Relaxed structures from a DFT study of the reaction O-H* + Zr(NMe2)4 → O-Zr(NMe2)3* + HNMe2 (first ligand exchange) on hydroxylated monoclinic ZrO2(001), with 7.5 bridging OH per nm²

They can include metastable forms and reference structures, such as a clean host or a free molecule. Learned potentials proposed many of the starting structures, and made any amorphous part.

A slab (C8H40N4O72Zr33), relaxed in r2SCAN+rVV10 with the first 36 atoms held:
157
Lattice="10.2553 0 0 0 10.4642 0 0 0 32.5" pbc="T T F"
H 3.344 1.965 6.001
H 8.471 1.965 6.001
H 3.344 7.197 6
H 8.47 7.197 6.002
O 3.894 1.322 6.456
O 9.021 1.323 6.457
O 3.893 6.554 6.456
O 9.021 6.554 6.456
H 0.603 0.282 6.557
H 5.73 0.278 6.562
H 0.602 5.511 6.561
H 5.73 5.51 6.561
O 4.349 3.903 6.783
O 9.478 3.904 6.783
O 4.349 9.136 6.783
O 9.477 9.136 6.783
O 1.222 0.825 7.076
O 6.349 0.824 7.077
O 1.222 6.057 7.077
O 6.349 6.056 7.077
Zr 3.026 5.014 7.702
Zr 8.153 5.014 7.702
Zr 3.026 10.246 7.702
Zr 8.154 10.246 7.702
Zr 5.121 2.435 7.93
Zr 10.249 2.435 7.93
Zr 5.122 7.667 7.93
Zr 10.249 7.667 7.93
O 1.74 3.493 8.247
O 6.868 3.492 8.246
O 1.74 8.725 8.247
O 6.868 8.724 8.246
O 3.649 1.244 9.036
O 8.777 1.244 9.037
O 3.649 6.476 9.036
O 8.777 6.476 9.037
O 4.075 3.929 9.341
O 9.203 3.929 9.335
O 4.071 9.156 9.327
O 9.197 9.155 9.33
O 0.849 1.659 9.862
O 5.981 1.653 9.853
O 0.847 6.893 9.861
O 5.976 6.887 9.864
Zr 2.493 2.812 10.243
Zr 7.621 2.812 10.238
Zr 2.505 8.025 10.234
Zr 7.631 8.024 10.235
Zr 4.757 0.218 10.663
Zr 9.879 0.216 10.667
Zr 4.767 5.449 10.691
Zr 9.9 5.449 10.681
O 1.355 4.341 10.96
O 6.467 4.322 10.973
O 1.32 9.521 10.967
O 6.447 9.518 10.972
O 3.185 1.336 11.615
O 8.309 1.341 11.62
O 8.316 6.563 11.645
O 3.179 6.564 11.659
O 3.675 3.883 11.925
O 8.806 3.881 11.905
O 3.659 9.09 11.897
O 8.782 9.091 11.903
O 0.364 0.861 12.57
O 5.507 0.884 12.561
O 0.385 6.113 12.619
O 5.508 6.123 12.624
Zr 2.088 10.22 12.837
Zr 2.113 4.998 12.904
Zr 7.249 5.002 12.899
Zr 7.212 10.207 12.852
Zr 4.37 2.429 13.283
Zr 9.48 2.43 13.272
Zr 4.318 7.646 13.324
Zr 9.441 7.634 13.322
O 1.01 3.389 13.502
O 6.097 3.452 13.569
O 0.868 8.761 13.673
O 5.984 8.764 13.675
O 2.788 1.283 14.184
O 7.912 1.28 14.193
O 2.735 6.533 14.301
O 7.873 6.536 14.261
O 3.192 9.221 14.449
O 8.395 4.003 14.504
O 8.321 9.215 14.464
O 3.285 3.997 14.553
O 5.098 1.762 15.284
O 10.212 1.77 15.284
O 4.972 7.085 15.409
O 10.121 7.092 15.374
Zr 1.734 2.736 15.483
Zr 6.896 2.752 15.519
Zr 1.664 8.032 15.558
Zr 6.829 8.011 15.604
Zr 3.83 0.218 15.793
Zr 8.94 0.211 15.81
O 0.579 4.473 15.929
Zr 3.856 5.473 15.99
Zr 8.942 5.481 16.02
O 5.702 4.452 16.125
H 1.127 5.194 16.307
O 0.549 9.72 16.406
O 5.633 9.684 16.424
H 6.272 5.075 16.632
O 2.505 1.294 16.747
O 7.609 1.287 16.756
O 7.419 6.519 16.798
H 1.181 10.361 16.792
O 2.2 6.453 16.858
H 6.27 10.287 16.856
O 8.051 3.814 17.038
O 3.001 9.049 16.987
O 8.083 9.123 17.01
O 2.727 3.863 17.13
H 3.738 8.45 17.153
H 8.638 8.513 17.504
H 3.16 3.136 17.595
H 8.43 3.143 17.609
H 0.005 7.912 18.09
N 4.307 5.669 18.329
N 10.007 5.809 18.311
H 0.732 2.57 18.511
H 5.941 7.023 18.491
H 4.75 3.596 18.619
H 4.344 7.791 18.556
H 6.151 4.658 18.671
C 9.724 7.191 18.716
H 8.64 7.374 18.677
Zr 2.049 5.456 18.806
C 4.911 6.907 18.841
C 5.09 4.584 18.936
H 2.379 8.453 19.119
H 9.459 3.936 19.177
H 1.972 1.613 19.315
C 9.297 5.002 19.322
H 8.216 5.193 19.288
C 1.265 2.443 19.458
N 1.928 3.667 19.85
H 10.025 7.383 19.752
H 4.923 6.905 19.94
H 5.031 4.622 20.032
H 0.529 2.129 20.216
C 2.242 8.209 20.174
H 9.64 5.248 20.338
N 2.029 6.786 20.379
H 1.376 8.788 20.53
H 3.122 8.573 20.723
H 3.452 2.661 20.921
C 2.698 3.451 21.06
H 3.226 4.358 21.363
C 1.677 6.534 21.762
H 2.056 3.144 21.9
H 1.405 5.491 21.919
H 0.814 7.149 22.058
H 2.499 6.787 22.448

A slab (C8H40N4O72Zr33), relaxed in r2SCAN+rVV10 with the first 36 atoms held:
157
Lattice="10.2553 0 0 0 10.4642 0 0 0 32.5" pbc="T T F"
H 3.344 1.965 6.001
H 8.471 1.965 6.001
H 3.344 7.197 6
H 8.47 7.197 6.002
O 3.894 1.322 6.456
O 9.021 1.323 6.457
O 3.893 6.554 6.456
O 9.021 6.554 6.456
H 0.603 0.282 6.557
H 5.73 0.278 6.562
H 0.602 5.511 6.561
H 5.73 5.51 6.561
O 4.349 3.903 6.783
O 9.478 3.904 6.783
O 4.349 9.136 6.783
O 9.477 9.136 6.783
O 1.222 0.825 7.076
O 6.349 0.824 7.077
O 1.222 6.057 7.077
O 6.349 6.056 7.077
Zr 3.026 5.014 7.702
Zr 8.153 5.014 7.702
Zr 3.026 10.246 7.702
Zr 8.154 10.246 7.702
Zr 5.121 2.435 7.93
Zr 10.249 2.435 7.93
Zr 5.122 7.667 7.93
Zr 10.249 7.667 7.93
O 1.74 3.493 8.247
O 6.868 3.492 8.246
O 1.74 8.725 8.247
O 6.868 8.724 8.246
O 3.649 1.244 9.036
O 8.777 1.244 9.037
O 3.649 6.476 9.036
O 8.777 6.476 9.037
O 4.069 3.929 9.347
O 9.203 3.927 9.336
O 4.068 9.155 9.332
O 9.198 9.153 9.33
O 0.861 1.641 9.838
O 0.86 6.873 9.849
O 5.982 1.653 9.853
O 5.976 6.887 9.863
Zr 2.491 2.808 10.242
Zr 7.622 2.811 10.239
Zr 2.502 8.026 10.237
Zr 7.63 8.027 10.236
Zr 4.756 0.221 10.666
Zr 9.882 0.221 10.662
Zr 4.764 5.455 10.692
Zr 9.899 5.45 10.682
O 1.334 4.307 10.992
O 6.463 4.323 10.97
O 1.308 9.503 10.983
O 6.447 9.521 10.972
O 3.188 1.342 11.615
O 8.311 1.336 11.618
O 8.319 6.565 11.641
O 3.18 6.571 11.661
O 3.666 3.891 11.94
O 8.8 3.88 11.91
O 3.655 9.1 11.907
O 8.784 9.099 11.91
O 0.402 0.919 12.528
O 5.507 0.888 12.562
O 0.405 6.149 12.594
O 5.509 6.128 12.618
Zr 2.085 10.221 12.848
Zr 2.111 5.002 12.914
Zr 7.241 4.997 12.89
Zr 7.21 10.211 12.855
Zr 4.364 2.429 13.29
Zr 9.481 2.417 13.28
Zr 9.45 7.639 13.318
Zr 4.32 7.651 13.33
O 0.944 3.49 13.609
O 6.089 3.455 13.567
O 0.844 8.803 13.706
O 5.987 8.764 13.668
O 2.782 1.286 14.188
O 7.91 1.281 14.191
O 2.731 6.534 14.313
O 7.88 6.533 14.251
O 8.386 3.995 14.505
O 3.188 9.216 14.464
O 8.318 9.207 14.476
O 3.264 3.993 14.579
O 10.254 1.676 15.231
O 5.096 1.764 15.283
O 10.161 7.031 15.353
O 4.981 7.089 15.395
Zr 1.727 2.752 15.528
Zr 6.886 2.753 15.524
Zr 1.673 8.03 15.586
Zr 6.825 8.014 15.605
Zr 3.822 0.232 15.797
Zr 8.948 0.197 15.818
Zr 3.833 5.496 16
Zr 8.921 5.473 15.97
O 5.67 4.449 16.107
O 0.417 4.248 16.185
O 5.639 9.695 16.406
O 0.53 9.678 16.465
H 6.233 5.034 16.654
O 2.515 1.329 16.766
O 7.634 1.299 16.754
O 7.446 6.521 16.787
O 2.29 6.55 16.925
H 1.161 10.305 16.87
H 6.271 10.29 16.854
H 0.642 4.712 17.016
O 3.007 9.104 17.006
O 8.078 9.113 17.034
O 7.964 3.851 17.062
O 2.734 3.931 17.19
H 3.723 8.484 17.185
H 8.457 3.179 17.539
H 8.633 8.494 17.517
H 3.2 3.22 17.646
H 0.046 7.838 18.134
N 4.421 5.746 18.343
N 10.125 5.726 18.343
H 6.005 7.17 18.438
H 4.904 3.688 18.633
H 6.292 4.771 18.629
H 4.381 7.869 18.582
H 1.128 2.541 18.75
C 9.775 7.095 18.743
H 8.688 7.236 18.656
C 4.998 7.008 18.832
C 5.244 4.681 18.932
Zr 2.22 5.603 18.885
H 9.651 3.806 19.124
H 2.414 8.636 19.108
C 9.459 4.86 19.328
H 8.374 5.015 19.324
H 2.464 1.777 19.603
C 1.675 2.54 19.693
H 10.031 7.299 19.789
H 5.064 7.003 19.93
N 2.214 3.847 19.993
H 5.223 4.727 20.029
C 2.246 8.415 20.164
H 9.817 5.061 20.35
N 2.106 6.99 20.405
H 0.985 2.203 20.483
H 1.335 8.954 20.467
H 3.082 8.842 20.737
H 3.79 3.046 21.153
C 2.982 3.79 21.224
H 3.443 4.753 21.454
C 1.705 6.76 21.779
H 1.48 5.71 21.958
H 0.8 7.339 22.019
H 2.353 3.507 22.083
H 2.483 7.075 22.491

A slab (C8H40N4O72Zr33), relaxed in r2SCAN+rVV10 with the first 36 atoms held:
157
Lattice="10.2553 0 0 0 10.4642 0 0 0 32.5" pbc="T T F"
H 3.344 1.965 6.001
H 8.471 1.965 6.001
H 3.344 7.197 6
H 8.47 7.197 6.002
O 3.894 1.322 6.456
O 9.021 1.323 6.457
O 3.893 6.554 6.456
O 9.021 6.554 6.456
H 0.603 0.282 6.557
H 5.73 0.278 6.562
H 0.602 5.511 6.561
H 5.73 5.51 6.561
O 4.349 3.903 6.783
O 9.478 3.904 6.783
O 4.349 9.136 6.783
O 9.477 9.136 6.783
O 1.222 0.825 7.076
O 6.349 0.824 7.077
O 1.222 6.057 7.077
O 6.349 6.056 7.077
Zr 3.026 5.014 7.702
Zr 8.153 5.014 7.702
Zr 3.026 10.246 7.702
Zr 8.154 10.246 7.702
Zr 5.121 2.435 7.93
Zr 10.249 2.435 7.93
Zr 5.122 7.667 7.93
Zr 10.249 7.667 7.93
O 1.74 3.493 8.247
O 6.868 3.492 8.246
O 1.74 8.725 8.247
O 6.868 8.724 8.246
O 3.649 1.244 9.036
O 8.777 1.244 9.037
O 3.649 6.476 9.036
O 8.777 6.476 9.037
O 4.073 3.928 9.344
O 9.203 3.929 9.335
O 4.071 9.156 9.328
O 9.197 9.155 9.33
O 0.85 1.658 9.861
O 5.982 1.653 9.852
O 0.85 6.892 9.861
O 5.976 6.887 9.864
Zr 2.491 2.813 10.244
Zr 7.622 2.812 10.237
Zr 2.505 8.026 10.234
Zr 7.63 8.026 10.235
Zr 4.756 0.22 10.663
Zr 9.879 0.217 10.666
Zr 9.9 5.45 10.68
Zr 4.766 5.45 10.692
O 1.355 4.34 10.965
O 6.467 4.323 10.971
O 1.32 9.52 10.968
O 6.447 9.52 10.971
O 3.184 1.339 11.617
O 8.309 1.341 11.618
O 8.317 6.564 11.643
O 3.179 6.566 11.66
O 3.673 3.887 11.934
O 8.806 3.881 11.903
O 3.659 9.093 11.898
O 8.781 9.093 11.905
O 0.366 0.865 12.567
O 5.506 0.886 12.561
O 0.387 6.116 12.618
O 5.51 6.125 12.62
Zr 2.089 10.223 12.838
Zr 2.11 4.997 12.91
Zr 7.248 5 12.895
Zr 7.21 10.21 12.852
Zr 4.365 2.428 13.289
Zr 9.482 2.429 13.271
Zr 4.319 7.646 13.322
Zr 9.443 7.637 13.32
O 1.009 3.39 13.509
O 6.094 3.452 13.567
O 0.866 8.769 13.676
O 5.987 8.763 13.671
O 2.782 1.283 14.191
O 7.915 1.279 14.191
O 2.736 6.534 14.301
O 7.877 6.535 14.257
O 3.193 9.221 14.45
O 8.396 4.003 14.495
O 8.32 9.214 14.469
O 3.282 3.991 14.575
O 5.098 1.757 15.283
O 10.211 1.768 15.287
O 4.981 7.079 15.398
O 10.127 7.093 15.371
Zr 1.726 2.741 15.501
Zr 6.898 2.746 15.512
Zr 1.668 8.036 15.556
Zr 6.829 8.011 15.602
Zr 3.827 0.217 15.795
Zr 8.939 0.206 15.816
O 0.588 4.483 15.928
Zr 3.861 5.479 15.993
Zr 8.945 5.482 16.003
O 5.701 4.44 16.123
H 1.129 5.203 16.317
O 0.54 9.715 16.417
O 5.629 9.683 16.419
H 6.269 5.046 16.648
O 2.508 1.31 16.754
O 7.601 1.279 16.753
O 7.436 6.521 16.794
H 1.172 10.346 16.817
H 6.266 10.289 16.847
O 2.209 6.467 16.863
O 8.057 3.809 17.017
O 2.981 9.067 16.989
O 8.077 9.12 17.019
O 2.717 3.89 17.183
H 3.693 8.47 17.243
H 8.609 8.498 17.523
H 3.235 3.175 17.57
H 8.427 3.16 17.617
H 10.177 7.899 18.118
N 4.328 5.669 18.299
N 10.019 5.793 18.308
H 5.911 7.096 18.348
H 4.796 3.601 18.59
H 4.283 7.779 18.586
H 6.174 4.682 18.701
H 8.601 7.301 18.746
Zr 2.058 5.491 18.81
C 4.923 6.921 18.782
C 9.69 7.151 18.753
H 2.789 2.122 18.915
C 5.105 4.592 18.928
H 9.602 3.873 19.131
H 1.79 8.556 19.084
H 8.239 5.021 19.19
C 9.327 4.921 19.274
H 10.018 7.34 19.784
C 2.371 2.381 19.884
H 5.044 6.896 19.873
H 1.495 1.726 20.019
N 2.004 3.776 20.007
H 4.994 4.617 20.021
C 2.143 8.331 20.09
H 3.096 8.865 20.22
H 9.587 5.187 20.307
N 2.308 6.904 20.304
H 3.1 2.095 20.659
H 1.43 8.764 20.808
C 1.376 3.938 21.313
H 0.478 3.308 21.397
H 1.073 4.968 21.499
C 2.946 6.68 21.588
H 3.256 5.642 21.703
H 3.84 7.31 21.698
H 2.059 3.639 22.122
H 2.276 6.931 22.425

A slab (C8H40N4O72Zr33), relaxed in r2SCAN+rVV10 with the first 36 atoms held:
157
Lattice="10.2553 0 0 0 10.4642 0 0 0 32.5" pbc="T T F"
H 3.344 1.965 6.001
H 8.471 1.965 6.001
H 3.344 7.197 6
H 8.47 7.197 6.002
O 3.894 1.322 6.456
O 9.021 1.323 6.457
O 3.894 6.554 6.456
O 9.021 6.554 6.456
H 0.603 0.282 6.557
H 5.73 0.278 6.562
H 0.602 5.511 6.561
H 5.73 5.51 6.561
O 4.349 3.903 6.783
O 9.478 3.904 6.783
O 4.349 9.136 6.783
O 9.477 9.136 6.783
O 1.222 0.825 7.076
O 6.349 0.824 7.078
O 1.222 6.057 7.077
O 6.349 6.056 7.077
Zr 3.026 5.014 7.702
Zr 8.153 5.014 7.702
Zr 3.026 10.246 7.702
Zr 8.154 10.246 7.702
Zr 5.121 2.435 7.93
Zr 10.249 2.435 7.93
Zr 5.122 7.667 7.93
Zr 10.249 7.667 7.93
O 1.74 3.493 8.247
O 6.868 3.492 8.246
O 1.74 8.725 8.247
O 6.868 8.724 8.246
O 3.649 1.244 9.036
O 8.777 1.244 9.037
O 3.649 6.476 9.036
O 8.777 6.476 9.036
O 4.074 3.929 9.341
O 9.202 3.929 9.336
O 4.071 9.156 9.328
O 9.197 9.156 9.33
O 0.85 1.658 9.862
O 5.982 1.652 9.853
O 0.848 6.893 9.861
O 5.977 6.886 9.864
Zr 2.493 2.812 10.242
Zr 7.621 2.812 10.237
Zr 2.505 8.025 10.234
Zr 7.631 8.025 10.235
Zr 4.757 0.219 10.663
Zr 9.879 0.216 10.667
Zr 4.767 5.449 10.691
Zr 9.899 5.449 10.681
O 1.354 4.34 10.961
O 6.467 4.322 10.974
O 1.32 9.52 10.968
O 6.446 9.518 10.973
O 3.184 1.336 11.615
O 8.309 1.341 11.619
O 8.316 6.563 11.645
O 3.18 6.564 11.659
O 3.674 3.883 11.925
O 8.806 3.882 11.907
O 3.658 9.091 11.898
O 8.781 9.091 11.904
O 0.364 0.862 12.57
O 5.508 0.885 12.561
O 0.387 6.114 12.618
O 5.509 6.124 12.624
Zr 2.087 10.22 12.838
Zr 2.112 4.997 12.903
Zr 7.248 5.001 12.901
Zr 7.211 10.208 12.853
Zr 4.37 2.429 13.284
Zr 9.479 2.43 13.272
Zr 4.318 7.646 13.323
Zr 9.44 7.634 13.321
O 1.008 3.389 13.504
O 6.096 3.453 13.571
O 0.867 8.761 13.675
O 5.983 8.765 13.677
O 2.788 1.282 14.185
O 7.912 1.28 14.193
O 2.736 6.532 14.301
O 7.873 6.536 14.262
O 8.395 4.002 14.505
O 3.191 9.219 14.45
O 8.321 9.214 14.465
O 3.284 3.996 14.554
O 5.099 1.76 15.284
O 10.212 1.768 15.286
O 4.973 7.083 15.411
O 10.123 7.089 15.376
Zr 1.733 2.733 15.483
Zr 6.897 2.75 15.52
Zr 1.665 8.03 15.558
Zr 6.829 8.01 15.605
Zr 3.831 0.215 15.794
Zr 8.942 0.208 15.811
O 0.578 4.469 15.937
Zr 3.857 5.47 15.988
Zr 8.942 5.48 16.022
O 5.702 4.449 16.129
H 1.13 5.195 16.302
O 0.55 9.72 16.406
O 5.634 9.683 16.426
H 6.272 5.071 16.636
O 2.506 1.291 16.748
O 7.608 1.284 16.756
O 7.42 6.52 16.8
H 1.183 10.361 16.792
O 2.199 6.447 16.858
H 6.271 10.288 16.855
O 8.053 3.813 17.04
O 3.001 9.045 16.989
O 8.085 9.123 17.011
O 2.732 3.859 17.129
H 3.74 8.447 17.154
H 8.638 8.511 17.505
H 3.165 3.131 17.592
H 8.429 3.145 17.617
H 0.014 7.915 18.079
N 4.302 5.662 18.333
N 10.003 5.815 18.315
H 0.69 2.588 18.477
H 5.931 7.026 18.482
H 4.75 3.59 18.622
H 4.328 7.782 18.567
H 6.148 4.655 18.68
C 9.733 7.2 18.712
H 8.65 7.39 18.68
Zr 2.043 5.442 18.801
C 4.904 6.902 18.842
C 5.086 4.578 18.941
H 2.376 8.443 19.142
H 9.433 3.953 19.192
H 1.904 1.598 19.281
C 9.283 5.022 19.329
H 8.205 5.225 19.29
C 1.214 2.441 19.427
H 10.041 7.397 19.745
N 1.899 3.648 19.833
H 4.929 6.895 19.941
H 5.023 4.616 20.037
H 0.466 2.135 20.176
C 2.25 8.186 20.195
H 9.627 5.272 20.345
N 2.032 6.762 20.384
H 1.391 8.764 20.568
H 3.139 8.539 20.739
H 3.411 2.603 20.884
C 2.671 3.404 21.036
H 3.215 4.298 21.347
C 1.688 6.495 21.766
H 2.028 3.097 21.876
H 1.412 5.451 21.912
H 0.83 7.11 22.076
H 2.517 6.735 22.45

A slab (C6H33N3O72Zr33), relaxed in r2SCAN+rVV10 with the first 36 atoms held:
147
Lattice="10.2553 0 0 0 10.4642 0 0 0 32.5" pbc="T T F"
H 3.344 1.965 6.001
H 8.471 1.965 6.001
H 3.344 7.197 6
H 8.47 7.197 6.002
O 3.894 1.322 6.456
O 9.021 1.323 6.457
O 3.893 6.554 6.456
O 9.021 6.554 6.456
H 0.603 0.282 6.557
H 5.73 0.278 6.562
H 0.602 5.511 6.561
H 5.73 5.51 6.561
O 4.349 3.903 6.783
O 9.478 3.904 6.783
O 4.349 9.136 6.783
O 9.477 9.136 6.783
O 1.222 0.825 7.076
O 6.349 0.824 7.077
O 1.222 6.057 7.077
O 6.349 6.056 7.077
Zr 3.026 5.014 7.702
Zr 8.153 5.014 7.702
Zr 3.026 10.246 7.702
Zr 8.154 10.246 7.702
Zr 5.121 2.435 7.93
Zr 10.249 2.435 7.93
Zr 5.122 7.667 7.93
Zr 10.249 7.667 7.93
O 1.74 3.493 8.247
O 6.868 3.492 8.246
O 1.74 8.725 8.247
O 6.868 8.724 8.246
O 3.649 1.244 9.036
O 8.777 1.244 9.037
O 3.649 6.476 9.036
O 8.777 6.476 9.037
O 4.072 3.925 9.342
O 9.194 3.925 9.345
O 4.069 9.157 9.333
O 9.197 9.155 9.334
O 0.863 1.638 9.838
O 5.986 1.644 9.844
O 0.86 6.868 9.844
O 5.988 6.872 9.853
Zr 2.497 2.8 10.238
Zr 7.616 2.809 10.247
Zr 2.497 8.028 10.233
Zr 7.628 8.032 10.24
Zr 4.756 0.224 10.668
Zr 9.884 0.225 10.67
Zr 4.774 5.449 10.688
Zr 9.883 5.456 10.678
O 1.314 4.287 10.99
O 6.449 4.287 11.014
O 1.306 9.508 10.988
O 6.441 9.517 10.984
O 3.187 1.335 11.616
O 8.311 1.341 11.627
O 3.192 6.569 11.632
O 8.314 6.567 11.639
O 3.661 3.876 11.928
O 8.789 3.889 11.942
O 3.654 9.113 11.906
O 8.786 9.101 11.915
O 0.396 0.928 12.549
O 5.528 0.925 12.559
O 5.526 6.145 12.597
O 0.406 6.159 12.567
Zr 2.087 4.988 12.868
Zr 7.25 5.006 12.933
Zr 2.081 10.227 12.863
Zr 7.218 10.22 12.864
Zr 4.362 2.419 13.309
Zr 9.456 2.423 13.312
Zr 9.456 7.638 13.319
Zr 4.337 7.663 13.291
O 0.892 3.532 13.66
O 6.03 3.548 13.691
O 0.869 8.777 13.7
O 5.993 8.78 13.668
O 2.789 1.282 14.192
O 7.879 1.296 14.215
O 2.749 6.531 14.232
O 7.91 6.546 14.25
O 3.219 3.98 14.515
O 3.203 9.21 14.48
O 8.331 9.212 14.476
O 8.379 4 14.576
O 10.219 1.692 15.252
O 5.076 1.774 15.331
O 5.016 7.027 15.327
O 10.21 6.995 15.365
Zr 1.665 2.777 15.571
Zr 6.867 2.795 15.611
Zr 1.712 8.011 15.578
Zr 6.836 7.986 15.592
Zr 3.807 0.224 15.83
Zr 8.922 0.198 15.831
Zr 3.83 5.452 15.812
Zr 9.016 5.461 16.097
O 5.623 4.456 16.383
O 0.533 9.682 16.386
O 5.626 9.658 16.412
O 0.541 4.253 16.455
O 2.472 1.314 16.763
O 7.595 1.286 16.775
H 6.259 5.119 16.752
O 2.398 6.44 16.826
O 7.414 6.475 16.764
H 1.151 10.305 16.819
H 6.254 10.253 16.866
O 2.961 9.071 17.045
O 8.088 9.074 17.028
O 8.033 3.83 17.141
O 3.019 3.871 17.133
H 3.588 3.199 17.524
H 8.643 8.435 17.483
H 3.583 8.469 17.464
H 8.527 3.134 17.584
H 0.023 2.1 17.842
H 0.468 7.992 18.045
Zr 1.45 4.948 18.291
N 9.81 6.079 18.383
C 10.153 7.445 18.795
C 0.149 2.092 18.928
H 9.253 8.031 19.037
H 4.399 7.081 19.147
H 0.725 1.189 19.181
H 8.624 4.548 19.267
H 7.918 6.166 19.332
H 2.747 7.716 19.323
H 9.406 1.98 19.385
N 0.805 3.299 19.376
C 8.856 5.599 19.4
N 2.914 5.641 19.623
H 4.836 4.741 19.651
C 3.451 6.978 19.712
H 0.483 7.452 19.729
H 3.49 3.664 20.078
C 3.863 4.688 20.17
H 9.265 5.736 20.411
C 0.893 3.286 20.828
H 3.682 7.253 20.752
H 1.471 2.422 21.192
H 1.367 4.195 21.2
H 4.058 4.872 21.237
H 10.147 3.218 21.279

A slab (C6H33N3O72Zr33), relaxed in r2SCAN+rVV10 with the first 36 atoms held:
147
Lattice="10.2553 0 0 0 10.4642 0 0 0 32.5" pbc="T T F"
H 3.344 1.965 6.001
H 8.471 1.965 6.001
H 3.344 7.197 6
H 8.47 7.197 6.002
O 3.894 1.322 6.456
O 9.021 1.323 6.457
O 3.893 6.554 6.456
O 9.021 6.554 6.456
H 0.603 0.282 6.557
H 5.73 0.278 6.562
H 0.602 5.511 6.561
H 5.73 5.51 6.561
O 4.349 3.903 6.783
O 9.478 3.904 6.783
O 4.349 9.136 6.783
O 9.477 9.136 6.783
O 1.222 0.825 7.076
O 6.349 0.824 7.077
O 1.222 6.057 7.077
O 6.349 6.056 7.077
Zr 3.026 5.014 7.702
Zr 8.153 5.014 7.702
Zr 3.026 10.246 7.702
Zr 8.154 10.246 7.702
Zr 5.121 2.435 7.93
Zr 10.249 2.435 7.93
Zr 5.122 7.667 7.93
Zr 10.249 7.667 7.93
O 1.74 3.493 8.247
O 6.868 3.492 8.246
O 1.74 8.725 8.247
O 6.868 8.724 8.246
O 3.649 1.244 9.036
O 8.777 1.244 9.037
O 3.649 6.476 9.036
O 8.777 6.476 9.037
O 4.072 3.925 9.341
O 9.195 3.926 9.344
O 4.068 9.156 9.335
O 9.197 9.155 9.335
O 0.864 1.636 9.839
O 5.985 1.646 9.845
O 0.86 6.867 9.842
O 5.987 6.876 9.854
Zr 2.498 2.8 10.238
Zr 7.617 2.809 10.247
Zr 2.496 8.028 10.234
Zr 7.628 8.032 10.24
Zr 4.757 0.224 10.668
Zr 9.885 0.224 10.671
Zr 4.774 5.449 10.686
Zr 9.882 5.457 10.678
O 1.313 4.287 10.988
O 6.455 4.295 11.004
O 1.304 9.504 10.995
O 6.444 9.519 10.981
O 3.187 1.335 11.62
O 8.313 1.34 11.625
O 3.193 6.571 11.63
O 8.313 6.565 11.64
O 3.661 3.875 11.923
O 8.791 3.888 11.941
O 3.653 9.116 11.91
O 8.788 9.098 11.917
O 0.397 0.927 12.552
O 5.529 0.921 12.555
O 5.523 6.143 12.599
O 0.407 6.162 12.567
Zr 2.087 4.989 12.864
Zr 7.25 5.007 12.929
Zr 2.078 10.222 12.871
Zr 7.222 10.221 12.863
Zr 4.355 2.412 13.302
Zr 9.464 2.426 13.311
Zr 9.454 7.635 13.328
Zr 4.341 7.669 13.29
O 0.894 3.535 13.663
O 6.033 3.534 13.666
O 0.864 8.777 13.716
O 5.998 8.784 13.665
O 2.782 1.276 14.199
O 7.886 1.298 14.211
O 2.752 6.531 14.225
O 7.905 6.546 14.252
O 3.222 3.974 14.506
O 3.2 9.206 14.491
O 8.335 9.215 14.482
O 8.38 3.999 14.57
O 10.228 1.696 15.262
O 5.076 1.767 15.317
O 5.023 7.041 15.319
O 10.21 6.982 15.38
Zr 1.667 2.789 15.584
Zr 6.862 2.79 15.585
Zr 1.711 8.004 15.587
Zr 6.842 7.995 15.597
Zr 3.802 0.227 15.839
Zr 8.925 0.207 15.834
Zr 3.848 5.453 15.784
Zr 9.011 5.442 16.103
O 5.648 4.475 16.322
O 0.515 9.658 16.409
O 5.614 9.664 16.416
O 0.55 4.269 16.451
H 6.276 5.128 16.718
O 7.599 1.3 16.774
O 2.503 1.355 16.782
O 2.417 6.433 16.818
O 7.431 6.498 16.779
H 1.13 10.24 16.89
H 6.246 10.25 16.873
O 8.065 9.109 17.031
O 7.994 3.828 17.122
O 3.077 3.927 17.137
O 2.935 9.08 17.057
H 3.576 3.198 17.52
H 8.609 8.492 17.526
H 8.39 3.118 17.632
H 3.507 8.487 17.551
H 9.998 2.402 18.144
H 0.14 7.923 18.065
Zr 1.482 4.986 18.28
N 9.746 5.919 18.425
H 4.344 6.672 18.519
H 0.844 1.214 18.837
C 9.872 7.325 18.816
C 0.318 2.159 19.042
H 8.878 7.759 19.004
H 7.814 5.642 19.254
N 1.252 3.22 19.359
H 8.865 4.223 19.372
C 8.846 5.308 19.419
C 3.936 6.731 19.533
N 2.705 5.991 19.642
H 0.166 7.443 19.76
H 3.804 7.798 19.782
H 2.752 1.855 19.946
H 9.864 1.971 19.863
H 4.712 6.342 20.21
C 2.217 2.738 20.33
H 9.146 5.599 20.435
H 2.953 3.509 20.562
C 2.199 6.034 21.002
H 1.277 5.449 21.094
H 1.73 2.435 21.269
H 1.975 7.062 21.323
H 2.919 5.618 21.724
